Relaxed surfaces of Fe3GaB (C2/m)

Miller indices refer to the conventional cell with roughly a = 9.6 Å, b = 2.8 Å, c = 8.0 Å, beta = 91.5°. A slab's termination, or an adsorbate's site, needn't be the most stable one. Unless it was free, the lattice is the bulk crystal's, which may come from another functional.

A (001) slab (8 B, 24 Fe and 8 Ga atoms), relaxed in r2SCAN:
40
Lattice="2.8956 0 0 0 9.561 0 0 0 28.6527" pbc="T T F"
Ga 1.46 1.424 7.135
Ga 0.012 6.204 7.135
Fe 0.012 3.461 7.762
Fe 1.46 8.241 7.762
Fe 0.012 0.402 9.022
Fe 1.46 5.182 9.022
Fe 1.46 2.47 9.464
Fe 0.012 7.251 9.464
B 0.012 3.849 9.937
B 1.46 8.629 9.937
B 1.46 0.721 10.688
B 0.012 5.502 10.688
Fe 1.46 4.186 11.397
Fe 0.012 8.967 11.397
Fe 0.012 2.072 11.476
Fe 1.46 6.853 11.476
Fe 1.46 0.442 13.027
Fe 0.012 5.223 13.027
Ga 1.46 3.067 13.582
Ga 0.012 7.847 13.582
Ga 0.012 1.253 15.015
Ga 1.46 6.034 15.015
Fe 0.012 3.878 15.569
Fe 1.46 8.659 15.569
Fe 1.46 2.248 17.121
Fe 0.012 7.029 17.121
Fe 0.012 0.134 17.199
Fe 1.46 4.915 17.199
B 0.012 3.599 17.909
B 1.46 8.38 17.909
B 1.46 0.472 18.66
B 0.012 5.252 18.66
Fe 0.012 1.85 19.133
Fe 1.46 6.631 19.133
Fe 1.46 3.919 19.575
Fe 0.012 8.699 19.575
Fe 1.46 0.859 20.834
Fe 0.012 5.64 20.834
Ga 0.012 2.897 21.462
Ga 1.46 7.677 21.462

A (001) slab with H added as an adsorbate (24 B, 72 Fe, 24 Ga and 1 H atoms, net moment 0.1 μB), relaxed in r2SCAN with the first 60 atoms held:
121
Lattice="8.6869 0 0 0 9.561 0 0 0 28.6527" pbc="T T F"
Ga 1.46 1.424 5.885
Ga 4.356 1.424 5.885
Ga 7.251 1.424 5.885
Ga 0.012 6.204 5.885
Ga 2.908 6.204 5.885
Ga 5.804 6.204 5.885
Fe 0.012 3.461 6.512
Fe 2.908 3.461 6.512
Fe 5.804 3.461 6.512
Fe 1.46 8.241 6.512
Fe 4.356 8.241 6.512
Fe 7.251 8.241 6.512
Fe 0.012 0.402 7.772
Fe 2.908 0.402 7.772
Fe 5.804 0.402 7.772
Fe 1.46 5.182 7.772
Fe 4.356 5.182 7.772
Fe 7.251 5.182 7.772
Fe 1.46 2.47 8.214
Fe 4.356 2.47 8.214
Fe 7.251 2.47 8.214
Fe 0.012 7.251 8.214
Fe 2.908 7.251 8.214
Fe 5.804 7.251 8.214
B 0.012 3.849 8.687
B 2.908 3.849 8.687
B 5.804 3.849 8.687
B 1.46 8.629 8.687
B 4.356 8.629 8.687
B 7.251 8.629 8.687
B 1.46 0.721 9.438
B 4.356 0.721 9.438
B 7.251 0.721 9.438
B 0.012 5.502 9.438
B 2.908 5.502 9.438
B 5.804 5.502 9.438
Fe 1.46 4.186 10.147
Fe 4.356 4.186 10.147
Fe 7.251 4.186 10.147
Fe 0.012 8.967 10.147
Fe 2.908 8.967 10.147
Fe 5.804 8.967 10.147
Fe 0.012 2.072 10.226
Fe 2.908 2.072 10.226
Fe 5.804 2.072 10.226
Fe 1.46 6.853 10.226
Fe 4.356 6.853 10.226
Fe 7.251 6.853 10.226
Fe 1.46 0.442 11.777
Fe 4.356 0.442 11.777
Fe 7.251 0.442 11.777
Fe 0.012 5.223 11.777
Fe 2.908 5.223 11.777
Fe 5.804 5.223 11.777
Ga 1.46 3.067 12.332
Ga 4.356 3.067 12.332
Ga 7.251 3.067 12.332
Ga 0.012 7.847 12.332
Ga 2.908 7.847 12.332
Ga 5.804 7.847 12.332
Ga 0.016 1.255 13.762
Ga 2.908 1.258 13.76
Ga 5.8 1.255 13.762
Ga 1.462 6.042 13.764
Ga 4.354 6.042 13.764
Ga 7.251 6.042 13.757
Fe 0.018 3.887 14.315
Fe 2.908 3.884 14.316
Fe 5.798 3.887 14.315
Fe 1.463 8.664 14.326
Fe 4.353 8.664 14.326
Fe 7.251 8.666 14.324
Fe 1.462 2.247 15.869
Fe 4.354 2.247 15.869
Fe 7.251 2.249 15.851
Fe 1.465 4.927 15.947
Fe 4.351 4.927 15.947
Fe 7.251 4.929 15.939
Fe 0.02 7.035 15.88
Fe 2.908 7.032 15.882
Fe 5.796 7.035 15.88
Fe 0.015 0.137 15.952
Fe 5.801 0.137 15.952
Fe 2.908 0.151 15.954
B 0.01 3.606 16.643
B 2.908 3.61 16.644
B 5.806 3.606 16.643
B 1.462 8.391 16.671
B 4.353 8.391 16.671
B 7.251 8.382 16.661
B 1.46 0.491 17.418
B 4.356 0.491 17.418
B 7.251 0.467 17.407
B 2.908 5.243 17.443
B 0.016 5.265 17.399
B 5.8 5.265 17.399
Fe 2.908 1.886 17.914
Fe 5.817 1.855 17.874
Fe 8.686 1.855 17.874
Fe 1.47 6.637 17.898
Fe 4.346 6.637 17.898
Fe 7.251 6.637 17.889
Fe 1.446 3.909 18.286
Fe 4.369 3.909 18.286
Fe 7.251 3.928 18.295
Fe 0.017 8.705 18.337
Fe 2.908 8.722 18.318
Fe 5.799 8.705 18.337
Fe 7.251 0.816 19.583
Fe 1.478 0.923 19.603
Fe 4.338 0.923 19.603
Fe 0.02 5.661 19.581
Fe 5.796 5.661 19.581
Fe 2.908 5.525 19.685
Ga 5.838 2.902 20.194
Ga 8.665 2.902 20.194
Ga 1.49 7.679 20.216
Ga 4.326 7.679 20.216
Ga 7.251 7.689 20.222
Ga 2.908 2.961 20.303
H 2.908 4.455 21.098

A (001) slab with H added as an adsorbate (24 B, 72 Fe, 24 Ga and 1 H atoms, net moment 0.2 μB), relaxed in r2SCAN with the first 60 atoms held:
121
Lattice="8.6869 0 0 0 9.561 0 0 0 28.6527" pbc="T T F"
Ga 1.46 1.424 5.885
Ga 4.356 1.424 5.885
Ga 7.251 1.424 5.885
Ga 0.012 6.204 5.885
Ga 2.908 6.204 5.885
Ga 5.804 6.204 5.885
Fe 0.012 3.461 6.512
Fe 2.908 3.461 6.512
Fe 5.804 3.461 6.512
Fe 1.46 8.241 6.512
Fe 4.356 8.241 6.512
Fe 7.251 8.241 6.512
Fe 0.012 0.402 7.772
Fe 2.908 0.402 7.772
Fe 5.804 0.402 7.772
Fe 1.46 5.182 7.772
Fe 4.356 5.182 7.772
Fe 7.251 5.182 7.772
Fe 1.46 2.47 8.214
Fe 4.356 2.47 8.214
Fe 7.251 2.47 8.214
Fe 0.012 7.251 8.214
Fe 2.908 7.251 8.214
Fe 5.804 7.251 8.214
B 0.012 3.849 8.687
B 2.908 3.849 8.687
B 5.804 3.849 8.687
B 1.46 8.629 8.687
B 4.356 8.629 8.687
B 7.251 8.629 8.687
B 1.46 0.721 9.438
B 4.356 0.721 9.438
B 7.251 0.721 9.438
B 0.012 5.502 9.438
B 2.908 5.502 9.438
B 5.804 5.502 9.438
Fe 1.46 4.186 10.147
Fe 4.356 4.186 10.147
Fe 7.251 4.186 10.147
Fe 0.012 8.967 10.147
Fe 2.908 8.967 10.147
Fe 5.804 8.967 10.147
Fe 0.012 2.072 10.226
Fe 2.908 2.072 10.226
Fe 5.804 2.072 10.226
Fe 1.46 6.853 10.226
Fe 4.356 6.853 10.226
Fe 7.251 6.853 10.226
Fe 1.46 0.442 11.777
Fe 4.356 0.442 11.777
Fe 7.251 0.442 11.777
Fe 0.012 5.223 11.777
Fe 2.908 5.223 11.777
Fe 5.804 5.223 11.777
Ga 1.46 3.067 12.332
Ga 4.356 3.067 12.332
Ga 7.251 3.067 12.332
Ga 0.012 7.847 12.332
Ga 2.908 7.847 12.332
Ga 5.804 7.847 12.332
Ga 0.013 1.261 13.76
Ga 2.907 1.261 13.76
Ga 5.804 1.261 13.755
Ga 1.46 6.035 13.767
Ga 4.356 6.041 13.759
Ga 7.252 6.041 13.759
Fe 0.018 3.885 14.323
Fe 2.903 3.885 14.323
Fe 5.804 3.891 14.317
Fe 1.46 8.668 14.316
Fe 4.355 8.668 14.315
Fe 7.252 8.668 14.315
Fe 0.013 0.15 15.945
Fe 2.907 0.15 15.945
Fe 5.804 0.149 15.938
Fe 1.46 2.26 15.883
Fe 4.353 2.263 15.863
Fe 7.254 2.263 15.863
Fe 4.348 4.928 15.945
Fe 7.259 4.928 15.945
Fe 0.014 7.039 15.862
Fe 2.906 7.039 15.862
Fe 5.804 7.04 15.863
Fe 1.46 4.917 15.97
B 5.804 3.616 16.644
B 1.46 8.398 16.647
B 4.357 8.388 16.646
B 7.251 8.388 16.646
B 0.014 3.609 16.677
B 2.906 3.609 16.677
B 1.46 0.483 17.414
B 4.358 0.483 17.396
B 7.249 0.483 17.396
B 0.011 5.262 17.42
B 2.91 5.262 17.42
B 5.804 5.271 17.395
Fe 0.008 1.859 17.888
Fe 2.913 1.859 17.888
Fe 5.804 1.865 17.872
Fe 4.351 6.641 17.883
Fe 7.256 6.641 17.883
Fe 1.46 6.656 17.864
Fe 4.367 3.93 18.313
Fe 7.24 3.93 18.313
Fe 0.009 8.708 18.314
Fe 2.911 8.708 18.314
Fe 5.804 8.701 18.306
Fe 1.46 3.924 18.397
Fe 4.41 0.802 19.579
Fe 7.197 0.802 19.579
Fe 1.46 0.92 19.595
Fe 5.804 5.635 19.581
Fe 0.017 5.681 19.602
Fe 2.903 5.681 19.602
H 1.46 4.765 20.032
Ga 3.03 2.83 20.237
Ga 8.577 2.83 20.237
Ga 5.804 2.898 20.209
Ga 1.46 7.747 20.194
Ga 4.357 7.686 20.211
Ga 7.25 7.686 20.211

A (001) slab with H added as an adsorbate (24 B, 72 Fe, 24 Ga and 1 H atoms), relaxed in r2SCAN with the first 60 atoms held:
121
Lattice="8.6869 0 0 0 9.561 0 0 0 28.6527" pbc="T T F"
Ga 1.46 1.424 5.885
Ga 4.356 1.424 5.885
Ga 7.251 1.424 5.885
Ga 0.012 6.204 5.885
Ga 2.908 6.204 5.885
Ga 5.804 6.204 5.885
Fe 0.012 3.461 6.512
Fe 2.908 3.461 6.512
Fe 5.804 3.461 6.512
Fe 1.46 8.241 6.512
Fe 4.356 8.241 6.512
Fe 7.251 8.241 6.512
Fe 0.012 0.402 7.772
Fe 2.908 0.402 7.772
Fe 5.804 0.402 7.772
Fe 1.46 5.182 7.772
Fe 4.356 5.182 7.772
Fe 7.251 5.182 7.772
Fe 1.46 2.47 8.214
Fe 4.356 2.47 8.214
Fe 7.251 2.47 8.214
Fe 0.012 7.251 8.214
Fe 2.908 7.251 8.214
Fe 5.804 7.251 8.214
B 0.012 3.849 8.687
B 2.908 3.849 8.687
B 5.804 3.849 8.687
B 1.46 8.629 8.687
B 4.356 8.629 8.687
B 7.251 8.629 8.687
B 1.46 0.721 9.438
B 4.356 0.721 9.438
B 7.251 0.721 9.438
B 0.012 5.502 9.438
B 2.908 5.502 9.438
B 5.804 5.502 9.438
Fe 1.46 4.186 10.147
Fe 4.356 4.186 10.147
Fe 7.251 4.186 10.147
Fe 0.012 8.967 10.147
Fe 2.908 8.967 10.147
Fe 5.804 8.967 10.147
Fe 0.012 2.072 10.226
Fe 2.908 2.072 10.226
Fe 5.804 2.072 10.226
Fe 1.46 6.853 10.226
Fe 4.356 6.853 10.226
Fe 7.251 6.853 10.226
Fe 1.46 0.442 11.777
Fe 4.356 0.442 11.777
Fe 7.251 0.442 11.777
Fe 0.012 5.223 11.777
Fe 2.908 5.223 11.777
Fe 5.804 5.223 11.777
Ga 1.46 3.067 12.332
Ga 4.356 3.067 12.332
Ga 7.251 3.067 12.332
Ga 0.012 7.847 12.332
Ga 2.908 7.847 12.332
Ga 5.804 7.847 12.332
Ga 0.012 1.259 13.757
Ga 2.911 1.256 13.763
Ga 5.801 1.256 13.763
Ga 1.462 6.038 13.76
Ga 4.356 6.034 13.765
Ga 7.25 6.038 13.76
Fe 0.012 3.886 14.319
Fe 2.911 3.881 14.324
Fe 5.8 3.881 14.324
Fe 1.46 8.663 14.32
Fe 4.356 8.662 14.323
Fe 7.252 8.663 14.32
Fe 0.012 0.146 15.943
Fe 1.462 2.253 15.868
Fe 4.356 2.253 15.879
Fe 7.249 2.253 15.868
Fe 1.462 4.922 15.948
Fe 7.249 4.922 15.948
Fe 0.012 7.031 15.864
Fe 2.909 7.034 15.871
Fe 5.803 7.034 15.871
Fe 2.908 0.14 15.952
Fe 5.804 0.14 15.952
Fe 4.356 4.921 15.957
B 0.012 3.611 16.65
B 2.908 3.602 16.664
B 5.803 3.602 16.664
B 1.464 8.386 16.656
B 4.356 8.388 16.665
B 7.248 8.386 16.656
B 1.46 0.48 17.416
B 4.356 0.481 17.407
B 7.251 0.48 17.416
B 0.012 5.255 17.414
B 2.908 5.254 17.414
B 5.803 5.254 17.414
Fe 0.012 1.868 17.871
Fe 2.903 1.85 17.895
Fe 5.808 1.85 17.895
Fe 1.462 6.634 17.883
Fe 4.356 6.641 17.887
Fe 7.25 6.634 17.883
Fe 1.467 3.916 18.328
Fe 4.356 3.917 18.335
Fe 7.245 3.916 18.328
Fe 0.012 8.694 18.283
Fe 2.904 8.711 18.332
Fe 5.807 8.711 18.332
Fe 4.356 0.845 19.59
Fe 1.394 0.862 19.62
Fe 7.317 0.862 19.62
Fe 2.92 5.633 19.59
Fe 5.791 5.633 19.59
Fe 0.012 5.668 19.589
Ga 2.907 2.877 20.22
Ga 5.804 2.877 20.22
Ga 0.012 3.039 20.203
Ga 1.472 7.68 20.207
Ga 4.356 7.68 20.216
Ga 7.239 7.68 20.207
H 0.012 1.08 20.707

A (001) slab with O added as an adsorbate (24 B, 72 Fe, 24 Ga and 1 O atoms, net moment 0.2 μB), relaxed in r2SCAN with the first 60 atoms held:
121
Lattice="8.6869 0 0 0 9.561 0 0 0 28.6527" pbc="T T F"
Ga 1.46 1.424 5.885
Ga 4.356 1.424 5.885
Ga 7.251 1.424 5.885
Ga 0.012 6.204 5.885
Ga 2.908 6.204 5.885
Ga 5.804 6.204 5.885
Fe 0.012 3.461 6.512
Fe 2.908 3.461 6.512
Fe 5.804 3.461 6.512
Fe 1.46 8.241 6.512
Fe 4.356 8.241 6.512
Fe 7.251 8.241 6.512
Fe 0.012 0.402 7.772
Fe 2.908 0.402 7.772
Fe 5.804 0.402 7.772
Fe 1.46 5.182 7.772
Fe 4.356 5.182 7.772
Fe 7.251 5.182 7.772
Fe 1.46 2.47 8.214
Fe 4.356 2.47 8.214
Fe 7.251 2.47 8.214
Fe 0.012 7.251 8.214
Fe 2.908 7.251 8.214
Fe 5.804 7.251 8.214
B 0.012 3.849 8.687
B 2.908 3.849 8.687
B 5.804 3.849 8.687
B 1.46 8.629 8.687
B 4.356 8.629 8.687
B 7.251 8.629 8.687
B 1.46 0.721 9.438
B 4.356 0.721 9.438
B 7.251 0.721 9.438
B 0.012 5.502 9.438
B 2.908 5.502 9.438
B 5.804 5.502 9.438
Fe 1.46 4.186 10.147
Fe 4.356 4.186 10.147
Fe 7.251 4.186 10.147
Fe 0.012 8.967 10.147
Fe 2.908 8.967 10.147
Fe 5.804 8.967 10.147
Fe 0.012 2.072 10.226
Fe 2.908 2.072 10.226
Fe 5.804 2.072 10.226
Fe 1.46 6.853 10.226
Fe 4.356 6.853 10.226
Fe 7.251 6.853 10.226
Fe 1.46 0.442 11.777
Fe 4.356 0.442 11.777
Fe 7.251 0.442 11.777
Fe 0.012 5.223 11.777
Fe 2.908 5.223 11.777
Fe 5.804 5.223 11.777
Ga 1.46 3.067 12.332
Ga 4.356 3.067 12.332
Ga 7.251 3.067 12.332
Ga 0.012 7.847 12.332
Ga 2.908 7.847 12.332
Ga 5.804 7.847 12.332
Ga 0.012 1.251 13.763
Ga 2.908 1.259 13.761
Ga 5.804 1.251 13.763
Ga 1.459 6.043 13.761
Ga 4.357 6.043 13.761
Ga 7.251 6.037 13.754
Fe 0.02 3.883 14.314
Fe 2.908 3.882 14.313
Fe 5.796 3.883 14.314
Fe 1.463 8.666 14.326
Fe 4.353 8.666 14.326
Fe 7.251 8.663 14.33
Fe 1.462 2.246 15.875
Fe 4.354 2.246 15.875
Fe 7.251 2.238 15.864
Fe 1.465 4.926 15.941
Fe 4.351 4.926 15.941
Fe 7.251 4.928 15.929
Fe 0.009 7.032 15.883
Fe 2.908 7.042 15.866
Fe 5.807 7.032 15.883
Fe 0.011 0.135 15.961
Fe 5.804 0.135 15.961
Fe 2.908 0.155 15.954
B 0.014 3.604 16.639
B 5.801 3.604 16.639
B 2.908 3.617 16.651
B 1.457 8.394 16.658
B 4.359 8.394 16.658
B 7.251 8.377 16.68
B 1.456 0.486 17.432
B 4.36 0.486 17.432
B 7.251 0.467 17.419
B 0.017 5.258 17.401
B 2.908 5.265 17.419
B 5.799 5.258 17.401
Fe 0 1.857 17.887
Fe 2.908 1.888 17.902
Fe 5.816 1.857 17.887
Fe 1.457 6.646 17.873
Fe 4.358 6.646 17.873
Fe 7.251 6.624 17.901
Fe 7.251 3.917 18.226
Fe 1.454 3.911 18.299
Fe 4.361 3.911 18.299
Fe 0.018 8.697 18.347
Fe 2.908 8.707 18.297
Fe 5.798 8.697 18.347
Fe 7.251 0.842 19.587
Fe 0.127 5.604 19.612
Fe 2.908 5.626 19.641
Fe 5.689 5.604 19.612
Fe 1.549 0.879 19.663
Fe 4.267 0.879 19.663
Ga 5.907 2.956 20.177
Ga 8.596 2.956 20.177
Ga 7.251 7.616 20.219
Ga 1.483 7.688 20.21
Ga 4.333 7.688 20.21
Ga 2.908 3.304 20.393
O 2.908 1.49 20.901

A (001) slab with O added as an adsorbate (24 B, 72 Fe, 24 Ga and 1 O atoms, net moment 0.5 μB), relaxed in r2SCAN with the first 60 atoms held:
121
Lattice="8.6869 0 0 0 9.561 0 0 0 28.6527" pbc="T T F"
Ga 1.46 1.424 5.885
Ga 4.356 1.424 5.885
Ga 7.251 1.424 5.885
Ga 0.012 6.204 5.885
Ga 2.908 6.204 5.885
Ga 5.804 6.204 5.885
Fe 0.012 3.461 6.512
Fe 2.908 3.461 6.512
Fe 5.804 3.461 6.512
Fe 1.46 8.241 6.512
Fe 4.356 8.241 6.512
Fe 7.251 8.241 6.512
Fe 0.012 0.402 7.772
Fe 2.908 0.402 7.772
Fe 5.804 0.402 7.772
Fe 1.46 5.182 7.772
Fe 4.356 5.182 7.772
Fe 7.251 5.182 7.772
Fe 1.46 2.47 8.214
Fe 4.356 2.47 8.214
Fe 7.251 2.47 8.214
Fe 0.012 7.251 8.214
Fe 2.908 7.251 8.214
Fe 5.804 7.251 8.214
B 0.012 3.849 8.687
B 2.908 3.849 8.687
B 5.804 3.849 8.687
B 1.46 8.629 8.687
B 4.356 8.629 8.687
B 7.251 8.629 8.687
B 1.46 0.721 9.438
B 4.356 0.721 9.438
B 7.251 0.721 9.438
B 0.012 5.502 9.438
B 2.908 5.502 9.438
B 5.804 5.502 9.438
Fe 1.46 4.186 10.147
Fe 4.356 4.186 10.147
Fe 7.251 4.186 10.147
Fe 0.012 8.967 10.147
Fe 2.908 8.967 10.147
Fe 5.804 8.967 10.147
Fe 0.012 2.072 10.226
Fe 2.908 2.072 10.226
Fe 5.804 2.072 10.226
Fe 1.46 6.853 10.226
Fe 4.356 6.853 10.226
Fe 7.251 6.853 10.226
Fe 1.46 0.442 11.777
Fe 4.356 0.442 11.777
Fe 7.251 0.442 11.777
Fe 0.012 5.223 11.777
Fe 2.908 5.223 11.777
Fe 5.804 5.223 11.777
Ga 1.46 3.067 12.332
Ga 4.356 3.067 12.332
Ga 7.251 3.067 12.332
Ga 0.012 7.847 12.332
Ga 2.908 7.847 12.332
Ga 5.804 7.847 12.332
Ga 0.018 1.256 13.766
Ga 2.902 1.256 13.766
Ga 5.804 1.26 13.757
Ga 1.46 6.033 13.762
Ga 4.357 6.037 13.763
Ga 7.25 6.037 13.763
Fe 0.01 3.879 14.322
Fe 2.91 3.879 14.322
Fe 5.804 3.885 14.319
Fe 1.46 8.66 14.33
Fe 4.351 8.665 14.319
Fe 7.256 8.665 14.319
Fe 5.804 0.145 15.937
Fe 1.46 2.242 15.896
Fe 4.348 2.252 15.865
Fe 7.259 2.252 15.865
Fe 1.46 4.92 15.946
Fe 0.016 7.033 15.87
Fe 2.904 7.033 15.87
Fe 5.804 7.03 15.868
Fe 0.02 0.144 15.961
Fe 2.9 0.144 15.961
Fe 4.358 4.917 15.952
Fe 7.249 4.917 15.952
B 4.353 8.386 16.649
B 7.254 8.386 16.649
B 0.01 3.6 16.661
B 2.911 3.6 16.661
B 5.804 3.603 16.655
B 1.46 8.386 16.669
B 4.355 0.482 17.4
B 7.252 0.482 17.4
B 0.009 5.256 17.406
B 2.911 5.256 17.406
B 5.804 5.261 17.413
B 1.46 0.472 17.453
Fe 0.007 1.855 17.918
Fe 2.914 1.855 17.918
Fe 5.804 1.864 17.859
Fe 1.46 6.631 17.884
Fe 4.352 6.639 17.88
Fe 7.255 6.639 17.88
Fe 1.46 3.933 18.284
Fe 4.364 3.929 18.339
Fe 7.243 3.929 18.339
Fe 0.012 8.696 18.336
Fe 2.908 8.696 18.336
Fe 5.804 8.701 18.294
Fe 4.408 0.802 19.568
Fe 7.199 0.802 19.568
Fe 2.932 5.618 19.588
Fe 8.676 5.618 19.588
Fe 5.804 5.663 19.587
Fe 1.46 0.825 19.662
Ga 2.985 2.98 20.221
Ga 8.622 2.98 20.221
Ga 1.46 7.633 20.223
Ga 4.36 7.686 20.22
Ga 7.248 7.686 20.22
Ga 5.804 2.829 20.257
O 1.46 2.181 21.078

A (001) slab (24 B, 72 Fe and 24 Ga atoms, net moment 0.1 μB), relaxed in r2SCAN with the first 60 atoms held:
120
Lattice="8.6869 0 0 0 9.561 0 0 0 28.6527" pbc="T T F"
Ga 1.46 1.424 5.885
Ga 4.356 1.424 5.885
Ga 7.251 1.424 5.885
Ga 0.012 6.204 5.885
Ga 2.908 6.204 5.885
Ga 5.804 6.204 5.885
Fe 0.012 3.461 6.512
Fe 2.908 3.461 6.512
Fe 5.804 3.461 6.512
Fe 1.46 8.241 6.512
Fe 4.356 8.241 6.512
Fe 7.251 8.241 6.512
Fe 0.012 0.402 7.772
Fe 2.908 0.402 7.772
Fe 5.804 0.402 7.772
Fe 1.46 5.182 7.772
Fe 4.356 5.182 7.772
Fe 7.251 5.182 7.772
Fe 1.46 2.47 8.214
Fe 4.356 2.47 8.214
Fe 7.251 2.47 8.214
Fe 0.012 7.251 8.214
Fe 2.908 7.251 8.214
Fe 5.804 7.251 8.214
B 0.012 3.849 8.687
B 2.908 3.849 8.687
B 5.804 3.849 8.687
B 1.46 8.629 8.687
B 4.356 8.629 8.687
B 7.251 8.629 8.687
B 1.46 0.721 9.438
B 4.356 0.721 9.438
B 7.251 0.721 9.438
B 0.012 5.502 9.438
B 2.908 5.502 9.438
B 5.804 5.502 9.438
Fe 1.46 4.186 10.147
Fe 4.356 4.186 10.147
Fe 7.251 4.186 10.147
Fe 0.012 8.967 10.147
Fe 2.908 8.967 10.147
Fe 5.804 8.967 10.147
Fe 0.012 2.072 10.226
Fe 2.908 2.072 10.226
Fe 5.804 2.072 10.226
Fe 1.46 6.853 10.226
Fe 4.356 6.853 10.226
Fe 7.251 6.853 10.226
Fe 1.46 0.442 11.777
Fe 4.356 0.442 11.777
Fe 7.251 0.442 11.777
Fe 0.012 5.223 11.777
Fe 2.908 5.223 11.777
Fe 5.804 5.223 11.777
Ga 1.46 3.067 12.332
Ga 4.356 3.067 12.332
Ga 7.251 3.067 12.332
Ga 0.012 7.847 12.332
Ga 2.908 7.847 12.332
Ga 5.804 7.847 12.332
Ga 0.012 1.255 13.762
Ga 2.908 1.255 13.762
Ga 5.803 1.255 13.762
Ga 1.46 6.035 13.762
Ga 4.356 6.035 13.762
Ga 7.251 6.035 13.761
Fe 0.013 3.881 14.322
Fe 2.908 3.881 14.321
Fe 5.803 3.881 14.322
Fe 1.46 8.661 14.322
Fe 4.356 8.661 14.322
Fe 7.251 8.661 14.322
Fe 1.46 2.25 15.871
Fe 4.356 2.25 15.871
Fe 7.251 2.25 15.872
Fe 0.012 7.03 15.87
Fe 2.908 7.031 15.871
Fe 5.803 7.03 15.87
Fe 0.012 0.139 15.951
Fe 2.908 0.138 15.951
Fe 5.804 0.139 15.951
Fe 1.46 4.92 15.951
Fe 4.356 4.92 15.951
Fe 7.251 4.92 15.951
B 0.012 3.603 16.66
B 2.908 3.603 16.66
B 5.804 3.603 16.66
B 1.46 8.382 16.661
B 4.356 8.382 16.661
B 7.251 8.383 16.66
B 1.46 0.475 17.41
B 4.356 0.475 17.41
B 7.251 0.476 17.41
B 0.013 5.256 17.41
B 2.908 5.257 17.409
B 5.803 5.256 17.41
Fe 0.013 1.854 17.887
Fe 2.908 1.853 17.885
Fe 5.803 1.854 17.887
Fe 1.46 6.634 17.887
Fe 4.356 6.634 17.887
Fe 7.251 6.634 17.886
Fe 1.461 3.921 18.326
Fe 4.355 3.921 18.326
Fe 7.251 3.921 18.327
Fe 0.011 8.702 18.327
Fe 2.908 8.701 18.328
Fe 5.805 8.702 18.327
Fe 1.461 0.862 19.587
Fe 4.355 0.862 19.587
Fe 7.251 0.861 19.589
Fe 0.012 5.644 19.588
Fe 2.908 5.639 19.589
Fe 5.804 5.644 19.588
Ga 0.013 2.901 20.217
Ga 2.908 2.897 20.218
Ga 5.803 2.901 20.217
Ga 1.461 7.68 20.217
Ga 4.355 7.68 20.217
Ga 7.251 7.68 20.218
